Relaxed structures: Cu6Sn5 with Ag on 6 of 12 Cu sites and Al on 2 of 10 Sn sites

The cell and atoms relaxed within their starting symmetry. The learned potential PET-MAD chose the sites of any additives.

The crystal (Ag6Al2Cu6Sn8), relaxed in r2SCAN:
{"group": "P-1", "cell": {"a": 6.811, "b": 6.852, "c": 10.134, "alpha": 80.75, "beta": 80.26, "gamma": 65.19}, "sites": [["Ag", "1a", 0, 0, 0], ["Ag", "1b", 0, 0, 0.5], ["Ag", "2i", 0.1988, 0.2046, 0.6039], ["Ag", "2i", 0.4148, 0.4398, 0.1402], ["Al", "2i", 0.4737, 0.8149, 0.0577], ["Cu", "2i", 0.1713, 0.834, 0.2404], ["Cu", "2i", 0.2004, 0.1959, 0.1009], ["Cu", "2i", 0.4237, 0.3733, 0.7084], ["Sn", "2i", 0.0561, 0.3804, 0.8614], ["Sn", "2i", 0.1828, 0.7909, 0.7472], ["Sn", "2i", 0.2621, 0.5581, 0.4643], ["Sn", "2i", 0.3743, 0.0667, 0.3294]]}
